Relaxed structures from a DFT study of Ti(CH3)Cp adsorbed on Si-terminated C49-TiSi2(021) (axes a < c < b)

They can include metastable forms and reference structures, such as a clean host or a free molecule. Learned potentials proposed many of the starting structures, and made any amorphous part.

A slab (C6H8Si60Ti31), relaxed in rev-vdW-DF2 with the first 50 atoms held:
105
Lattice="11.7086 0 0 -1.6479 11.592 0 0 0 25" pbc="T T F"
Si 1.822 2.099 6
Si 10.859 4.418 6
Si 8.188 6.736 6
Si 5.517 9.055 6
Si 2.845 11.373 6
Si 8.806 2.053 6.371
Si 6.135 4.371 6.371
Si 3.464 6.689 6.371
Si 0.793 9.008 6.371
Si 9.83 11.326 6.371
Ti 7.108 0.096 7.026
Ti 4.437 2.414 7.026
Ti 1.766 4.732 7.026
Ti -0.906 7.051 7.026
Ti 8.132 9.369 7.026
Ti 11.299 2.226 7.299
Ti 8.627 4.544 7.299
Ti 5.956 6.863 7.299
Ti 3.285 9.181 7.299
Ti 0.614 11.499 7.299
Si 9.6 0.269 7.954
Si 6.929 2.587 7.954
Si 4.258 4.906 7.954
Si 1.586 7.224 7.954
Si -1.085 9.543 7.954
Si 4.876 0.222 8.325
Si 2.205 2.541 8.325
Si -0.466 4.859 8.325
Si 8.571 7.177 8.325
Si 5.9 9.496 8.325
Si 0.732 0.844 9.162
Si 9.77 3.162 9.162
Si 7.098 5.481 9.162
Si 4.427 7.799 9.162
Si 1.756 10.117 9.162
Si 7.717 0.797 9.533
Si 5.045 3.115 9.533
Si 2.374 5.434 9.533
Si -0.297 7.752 9.533
Si 8.74 10.07 9.533
Ti 3.347 1.158 10.188
Ti 0.676 3.477 10.188
Ti 9.713 5.795 10.188
Ti 7.042 8.114 10.188
Ti 4.371 10.432 10.188
Ti 10.209 0.97 10.46
Ti 7.538 3.289 10.46
Ti 4.866 5.607 10.46
Ti 2.195 7.926 10.46
Ti -0.476 10.244 10.46
Si 5.832 1.35 11.121
Si 3.167 3.652 11.132
Si 0.51 5.965 11.123
Si 9.54 8.286 11.115
Si 6.869 10.622 11.127
Si 1.137 1.312 11.53
Si 10.189 3.621 11.509
Si 7.492 5.941 11.495
Si 4.812 8.233 11.482
Si 2.163 10.605 11.509
Si 8.707 1.943 12.329
Si 6.033 4.263 12.328
Si 3.366 6.567 12.336
Si 0.719 8.9 12.312
Si 9.719 11.204 12.337
Si 3.907 1.824 12.802
Si 1.247 4.128 12.804
Si 10.332 6.438 12.771
Si 7.669 8.808 12.798
Si 4.92 11.142 12.763
Ti 8.589 4.499 13.316
Ti 3.236 9.128 13.308
Ti 11.242 2.139 13.379
Ti 5.927 6.821 13.369
Ti 0.549 11.434 13.366
Ti 6.45 2.068 13.59
Ti 3.781 4.362 13.603
Ti 1.122 6.679 13.595
Ti 10.228 8.954 13.554
Ti 7.427 11.354 13.597
Si 5.712 9.321 14.22
Si 8.463 6.951 14.28
Si 4.764 0.141 14.354
Si 2.117 2.449 14.375
Si -0.546 4.759 14.366
Si 8.89 2.229 14.641
Si 6.22 4.482 14.649
Si 0.924 9.093 14.63
Si 3.546 6.79 14.658
Si 9.849 11.278 14.685
H 6.604 11.581 15.435
Ti 8.294 9.078 15.61
C 6.278 10.507 15.657
H 5.28 10.711 16.093
H -1.024 7.318 16.588
H 6.853 10.183 16.553
C 9.889 7.932 17.003
H 8.211 6.463 17.247
H -0.856 9.935 17.184
C 8.578 7.482 17.339
C 9.975 9.307 17.317
C 8.722 9.725 17.837
C 7.856 8.586 17.857
H 6.832 8.56 18.225
H 8.481 10.727 18.187

A slab (C6H8Si60Ti31), relaxed in rev-vdW-DF2 with the first 50 atoms held:
105
Lattice="11.7086 0 0 -1.6479 11.592 0 0 0 25" pbc="T T F"
Si 1.822 2.099 6
Si 10.859 4.418 6
Si 8.188 6.736 6
Si 5.517 9.055 6
Si 2.845 11.373 6
Si 8.806 2.053 6.371
Si 6.135 4.371 6.371
Si 3.464 6.689 6.371
Si 0.793 9.008 6.371
Si 9.83 11.326 6.371
Ti 7.108 0.096 7.026
Ti 4.437 2.414 7.026
Ti 1.766 4.732 7.026
Ti -0.906 7.051 7.026
Ti 8.132 9.369 7.026
Ti 11.299 2.226 7.299
Ti 8.627 4.544 7.299
Ti 5.956 6.863 7.299
Ti 3.285 9.181 7.299
Ti 0.614 11.499 7.299
Si 9.6 0.269 7.954
Si 6.929 2.587 7.954
Si 4.258 4.906 7.954
Si 1.586 7.224 7.954
Si -1.085 9.543 7.954
Si 4.876 0.222 8.325
Si 2.205 2.541 8.325
Si -0.466 4.859 8.325
Si 8.571 7.177 8.325
Si 5.9 9.496 8.325
Si 0.732 0.844 9.162
Si 9.77 3.162 9.162
Si 7.098 5.481 9.162
Si 4.427 7.799 9.162
Si 1.756 10.117 9.162
Si 7.717 0.797 9.533
Si 5.045 3.115 9.533
Si 2.374 5.434 9.533
Si -0.297 7.752 9.533
Si 8.74 10.07 9.533
Ti 3.347 1.158 10.188
Ti 0.676 3.477 10.188
Ti 9.713 5.795 10.188
Ti 7.042 8.114 10.188
Ti 4.371 10.432 10.188
Ti 10.209 0.97 10.46
Ti 7.538 3.289 10.46
Ti 4.866 5.607 10.46
Ti 2.195 7.926 10.46
Ti -0.476 10.244 10.46
Si 5.838 1.342 11.127
Si 3.173 3.652 11.131
Si 0.509 5.969 11.128
Si 9.544 8.289 11.125
Si 6.863 10.61 11.122
Si 1.148 1.323 11.53
Si 10.197 3.636 11.511
Si 7.482 5.928 11.478
Si 4.826 8.256 11.496
Si 2.169 10.604 11.514
Si 8.712 1.96 12.31
Si 6.034 4.264 12.337
Si 3.368 6.577 12.332
Si 0.724 8.902 12.312
Si 9.729 11.223 12.327
Si 3.92 1.824 12.807
Si 1.263 4.133 12.795
Si 10.327 6.464 12.808
Si 7.649 8.832 12.813
Si 4.93 11.127 12.795
Ti 8.58 4.493 13.298
Ti 5.925 6.825 13.344
Ti 3.249 9.135 13.335
Ti 11.248 2.156 13.374
Ti 0.555 11.443 13.367
Ti 10.223 9.005 13.515
Ti 6.458 2.058 13.597
Ti 3.793 4.368 13.606
Ti 1.123 6.687 13.603
Ti 7.437 11.381 13.567
Si -0.523 4.721 14.34
Si 8.442 6.983 14.268
Si 5.729 9.332 14.295
Si 4.789 0.136 14.366
Si 2.13 2.451 14.371
Si 8.874 2.205 14.623
Si 0.885 9.103 14.633
Si 6.239 4.487 14.656
Si 3.554 6.796 14.651
Si 9.819 11.3 14.682
Ti 7.913 9.475 15.614
H 10.114 6.705 15.966
C 9.136 7.21 16.067
H 7.449 0.029 16.529
H 9.441 8.204 16.471
H 8.535 6.674 16.815
H 10.017 0.654 17.024
C 6.55 10.96 16.958
C 7.9 11.285 17.215
H 5.383 9.084 17.35
C 6.33 9.617 17.388
C 8.534 10.145 17.784
C 7.548 9.121 17.908
H 9.571 10.089 18.11
H 7.702 8.133 18.333

A slab (C6H8Si60Ti31), relaxed in rev-vdW-DF2 with the first 50 atoms held:
105
Lattice="11.7086 0 0 -1.6479 11.592 0 0 0 25" pbc="T T F"
Si 1.822 2.099 6
Si 10.859 4.418 6
Si 8.188 6.736 6
Si 5.517 9.055 6
Si 2.845 11.373 6
Si 8.806 2.053 6.371
Si 6.135 4.371 6.371
Si 3.464 6.689 6.371
Si 0.793 9.008 6.371
Si 9.83 11.326 6.371
Ti 7.108 0.096 7.026
Ti 4.437 2.414 7.026
Ti 1.766 4.732 7.026
Ti -0.906 7.051 7.026
Ti 8.132 9.369 7.026
Ti 11.299 2.226 7.299
Ti 8.627 4.544 7.299
Ti 5.956 6.863 7.299
Ti 3.285 9.181 7.299
Ti 0.614 11.499 7.299
Si 9.6 0.269 7.954
Si 6.929 2.587 7.954
Si 4.258 4.906 7.954
Si 1.586 7.224 7.954
Si -1.085 9.543 7.954
Si 4.876 0.222 8.325
Si 2.205 2.541 8.325
Si -0.466 4.859 8.325
Si 8.571 7.177 8.325
Si 5.9 9.496 8.325
Si 0.732 0.844 9.162
Si 9.77 3.162 9.162
Si 7.098 5.481 9.162
Si 4.427 7.799 9.162
Si 1.756 10.117 9.162
Si 7.717 0.797 9.533
Si 5.045 3.115 9.533
Si 2.374 5.434 9.533
Si -0.297 7.752 9.533
Si 8.74 10.07 9.533
Ti 3.347 1.158 10.188
Ti 0.676 3.477 10.188
Ti 9.713 5.795 10.188
Ti 7.042 8.114 10.188
Ti 4.371 10.432 10.188
Ti 10.209 0.97 10.46
Ti 7.538 3.289 10.46
Ti 4.866 5.607 10.46
Ti 2.195 7.926 10.46
Ti -0.476 10.244 10.46
Si 5.832 1.35 11.121
Si 3.167 3.652 11.132
Si 0.51 5.965 11.123
Si 9.54 8.286 11.115
Si 6.869 10.622 11.127
Si 1.137 1.312 11.53
Si 10.188 3.622 11.509
Si 7.492 5.942 11.495
Si 4.812 8.233 11.482
Si 2.163 10.605 11.509
Si 8.707 1.943 12.329
Si 6.033 4.263 12.328
Si 3.366 6.567 12.336
Si 0.719 8.9 12.312
Si 9.719 11.204 12.337
Si 3.906 1.824 12.802
Si 1.247 4.128 12.804
Si 10.331 6.439 12.771
Si 7.669 8.808 12.798
Si 4.919 11.142 12.762
Ti 8.589 4.5 13.316
Ti 3.236 9.128 13.308
Ti 11.242 2.139 13.379
Ti 5.927 6.821 13.369
Ti 0.549 11.434 13.366
Ti 6.45 2.068 13.59
Ti 3.781 4.362 13.603
Ti 1.122 6.679 13.595
Ti 10.228 8.955 13.553
Ti 7.426 11.355 13.597
Si 5.712 9.32 14.22
Si 8.463 6.951 14.281
Si 4.764 0.141 14.354
Si 2.117 2.449 14.375
Si -0.546 4.759 14.366
Si 8.89 2.229 14.642
Si 6.22 4.482 14.649
Si 0.924 9.093 14.63
Si 3.545 6.79 14.659
Si 9.849 11.278 14.684
H 6.599 11.584 15.431
Ti 8.292 9.081 15.609
C 6.277 10.509 15.655
H 5.279 10.711 16.091
H 10.66 7.294 16.596
H 6.854 10.19 16.551
C 9.874 7.923 17.007
H -0.842 9.913 17.167
H 8.175 6.481 17.267
C 9.981 9.3 17.308
C 8.558 7.495 17.352
C 8.735 9.741 17.828
C 7.854 8.613 17.862
H 6.831 8.605 18.234
H 8.509 10.749 18.17

A slab (C6H8Si60Ti31), relaxed in rev-vdW-DF2 with the first 50 atoms held:
105
Lattice="11.7086 0 0 -1.6479 11.592 0 0 0 25" pbc="T T F"
Si 1.822 2.099 6
Si 10.859 4.418 6
Si 8.188 6.736 6
Si 5.517 9.055 6
Si 2.845 11.373 6
Si 8.806 2.053 6.371
Si 6.135 4.371 6.371
Si 3.464 6.689 6.371
Si 0.793 9.008 6.371
Si 9.83 11.326 6.371
Ti 7.108 0.096 7.026
Ti 4.437 2.414 7.026
Ti 1.766 4.732 7.026
Ti -0.906 7.051 7.026
Ti 8.132 9.369 7.026
Ti 11.299 2.226 7.299
Ti 8.627 4.544 7.299
Ti 5.956 6.863 7.299
Ti 3.285 9.181 7.299
Ti 0.614 11.499 7.299
Si 9.6 0.269 7.954
Si 6.929 2.587 7.954
Si 4.258 4.906 7.954
Si 1.586 7.224 7.954
Si -1.085 9.543 7.954
Si 4.876 0.222 8.325
Si 2.205 2.541 8.325
Si -0.466 4.859 8.325
Si 8.571 7.177 8.325
Si 5.9 9.496 8.325
Si 0.732 0.844 9.162
Si 9.77 3.162 9.162
Si 7.098 5.481 9.162
Si 4.427 7.799 9.162
Si 1.756 10.117 9.162
Si 7.717 0.797 9.533
Si 5.045 3.115 9.533
Si 2.374 5.434 9.533
Si -0.297 7.752 9.533
Si 8.74 10.07 9.533
Ti 3.347 1.158 10.188
Ti 0.676 3.477 10.188
Ti 9.713 5.795 10.188
Ti 7.042 8.114 10.188
Ti 4.371 10.432 10.188
Ti 10.209 0.97 10.46
Ti 7.538 3.289 10.46
Ti 4.866 5.607 10.46
Ti 2.195 7.926 10.46
Ti -0.476 10.244 10.46
Si 5.832 1.35 11.121
Si 3.167 3.652 11.132
Si 0.51 5.965 11.123
Si 9.54 8.286 11.115
Si 6.869 10.622 11.127
Si 1.137 1.312 11.529
Si 10.188 3.622 11.509
Si 7.492 5.942 11.495
Si 4.812 8.233 11.482
Si 2.163 10.604 11.509
Si 8.707 1.943 12.329
Si 6.033 4.263 12.328
Si 3.366 6.567 12.336
Si 0.719 8.899 12.311
Si 9.719 11.204 12.337
Si 3.906 1.824 12.802
Si 1.247 4.128 12.803
Si 10.33 6.439 12.772
Si 7.669 8.807 12.799
Si 4.919 11.142 12.762
Ti 8.588 4.5 13.317
Ti 3.236 9.128 13.308
Ti 11.241 2.139 13.378
Ti 5.927 6.821 13.369
Ti 0.549 11.434 13.366
Ti 6.449 2.068 13.59
Ti 3.781 4.361 13.603
Ti 1.122 6.678 13.595
Ti 10.228 8.955 13.554
Ti 7.427 11.355 13.598
Si 5.712 9.322 14.217
Si 8.463 6.953 14.285
Si 4.764 0.141 14.354
Si 2.117 2.449 14.375
Si -0.545 4.758 14.365
Si 8.89 2.229 14.642
Si 6.219 4.482 14.649
Si 0.925 9.091 14.629
Si 3.545 6.79 14.659
Si 9.849 11.278 14.684
H 6.604 11.581 15.434
Ti 8.299 9.088 15.612
C 6.277 10.507 15.655
H 5.279 10.713 16.091
H 10.597 7.213 16.604
H 6.85 10.181 16.552
C 9.847 7.886 17.013
H -0.776 9.831 17.109
H 8.085 6.533 17.327
C 10.022 9.263 17.278
C 8.519 7.528 17.389
C 8.805 9.775 17.805
C 7.877 8.688 17.885
H 8.631 10.8 18.126
H 6.863 8.735 18.278

A slab (C6H8Si60Ti31), relaxed in rev-vdW-DF2 with the first 50 atoms held:
105
Lattice="11.7086 0 0 -1.6479 11.592 0 0 0 25" pbc="T T F"
Si 1.822 2.099 6
Si 10.859 4.418 6
Si 8.188 6.736 6
Si 5.517 9.055 6
Si 2.845 11.373 6
Si 8.806 2.053 6.371
Si 6.135 4.371 6.371
Si 3.464 6.689 6.371
Si 0.793 9.008 6.371
Si 9.83 11.326 6.371
Ti 7.108 0.096 7.026
Ti 4.437 2.414 7.026
Ti 1.766 4.732 7.026
Ti -0.906 7.051 7.026
Ti 8.132 9.369 7.026
Ti 11.299 2.226 7.299
Ti 8.627 4.544 7.299
Ti 5.956 6.863 7.299
Ti 3.285 9.181 7.299
Ti 0.614 11.499 7.299
Si 9.6 0.269 7.954
Si 6.929 2.587 7.954
Si 4.258 4.906 7.954
Si 1.586 7.224 7.954
Si -1.085 9.543 7.954
Si 4.876 0.222 8.325
Si 2.205 2.541 8.325
Si -0.466 4.859 8.325
Si 8.571 7.177 8.325
Si 5.9 9.496 8.325
Si 0.732 0.844 9.162
Si 9.77 3.162 9.162
Si 7.098 5.481 9.162
Si 4.427 7.799 9.162
Si 1.756 10.117 9.162
Si 7.717 0.797 9.533
Si 5.045 3.115 9.533
Si 2.374 5.434 9.533
Si -0.297 7.752 9.533
Si 8.74 10.07 9.533
Ti 3.347 1.158 10.188
Ti 0.676 3.477 10.188
Ti 9.713 5.795 10.188
Ti 7.042 8.114 10.188
Ti 4.371 10.432 10.188
Ti 10.209 0.97 10.46
Ti 7.538 3.289 10.46
Ti 4.866 5.607 10.46
Ti 2.195 7.926 10.46
Ti -0.476 10.244 10.46
Si 5.838 1.338 11.115
Si 3.162 3.663 11.123
Si 0.499 5.968 11.132
Si 9.553 8.283 11.121
Si 6.879 10.614 11.127
Si 1.129 1.323 11.509
Si 10.177 3.629 11.529
Si 7.523 5.952 11.509
Si 4.802 8.241 11.482
Si 2.157 10.572 11.495
Si 8.702 1.926 12.337
Si 6.038 4.282 12.311
Si 3.356 6.575 12.336
Si 0.701 8.891 12.328
Si 9.736 11.212 12.329
Si 3.897 1.86 12.772
Si 1.24 4.134 12.803
Si 10.293 6.442 12.802
Si 7.668 8.757 12.761
Si 4.969 11.151 12.799
Ti 5.91 6.807 13.308
Ti 0.575 11.454 13.317
Ti 11.221 2.157 13.378
Ti 8.572 4.471 13.366
Ti 3.247 9.146 13.37
Ti 6.403 2.113 13.553
Ti 3.783 4.369 13.595
Ti 1.115 6.675 13.603
Ti 10.177 8.995 13.59
Ti 7.525 11.27 13.597
Si 5.754 9.286 14.217
Si 4.67 0.083 14.284
Si 2.115 2.448 14.365
Si -0.544 4.759 14.375
Si 8.507 7.055 14.354
Si 6.199 4.514 14.628
Si 0.89 9.106 14.649
Si 9.993 11.434 14.642
Si 8.756 2.065 14.685
Si 3.552 6.784 14.659
H 7.868 10.487 15.431
Ti 6.807 0.221 15.612
C 6.85 10.014 15.654
H 7.193 9.055 16.09
H 4.589 2.189 16.608
H 6.448 10.536 16.55
C 5.378 1.561 17.015
H 7.122 2.948 17.089
C 6.711 1.958 17.266
H 2.683 11.196 17.346
C 5.243 0.195 17.4
C 7.417 0.843 17.796
C 4.847 11.345 17.891
H 8.459 0.839 18.109
H 5.059 10.355 18.291
